Relaxed crystal structures

V3Mn2Ru (P4/mmm), relaxed in r2SCAN:
{"group": "P4/mmm", "cell": {"a": 2.988, "c": 8.986}, "sites": [["V", "1a", 0, 0, 0], ["V", "2g", 0, 0, 0.3306], ["Mn", "2h", 0.5, 0.5, 0.1642], ["Ru", "1d", 0.5, 0.5, 0.5]]}

V3Mn2Ru (P4/mmm), no spin, relaxed in r2SCAN:
{"group": "P4/mmm", "cell": {"a": 2.895, "c": 8.729}, "sites": [["V", "1a", 0, 0, 0], ["V", "2g", 0, 0, 0.3203], ["Mn", "2h", 0.5, 0.5, 0.1639], ["Ru", "1d", 0.5, 0.5, 0.5]]}

VCrIr2 (P4/mmm), relaxed in r2SCAN:
{"group": "P4/mmm", "cell": {"a": 3.884, "c": 3.609}, "sites": [["V", "1a", 0, 0, 0], ["Cr", "1c", 0.5, 0.5, 0], ["Ir", "2e", 0, 0.5, 0.5]]}

Ir2VSn (I4/mmm), relaxed in r2SCAN:
{"group": "I4/mmm", "cell": {"a": 4.078, "c": 7.387}, "sites": [["Ir", "4d", 0, 0.5, 0.25], ["V", "2a", 0, 0, 0], ["Sn", "2b", 0, 0, 0.5]]}

V2RhIr5 (P4/mmm), relaxed in r2SCAN:
{"group": "P4/mmm", "cell": {"a": 3.81, "c": 7.582}, "sites": [["V", "1a", 0, 0, 0], ["V", "1b", 0, 0, 0.5], ["Rh", "1c", 0.5, 0.5, 0], ["Ir", "1d", 0.5, 0.5, 0.5], ["Ir", "4i", 0, 0.5, 0.2494]]}

V3CrIr4 (P4/mmm), relaxed in r2SCAN:
{"group": "P4/mmm", "cell": {"a": 5.494, "c": 3.622}, "sites": [["Cr", "1a", 0, 0, 0], ["V", "1c", 0.5, 0.5, 0], ["V", "2f", 0, 0.5, 0], ["Ir", "4k", 0.25, 0.25, 0.5]]}

V3Mn2Ru (P-3m1), relaxed in r2SCAN:
{"group": "P-3m1", "cell": {"a": 4.242, "c": 5.19}, "sites": [["Ru", "1a", 0, 0, 0], ["Mn", "2d", "1/3", "2/3", 0.3398], ["V", "1b", 0, 0, 0.5], ["V", "2d", "1/3", "2/3", 0.834]]}
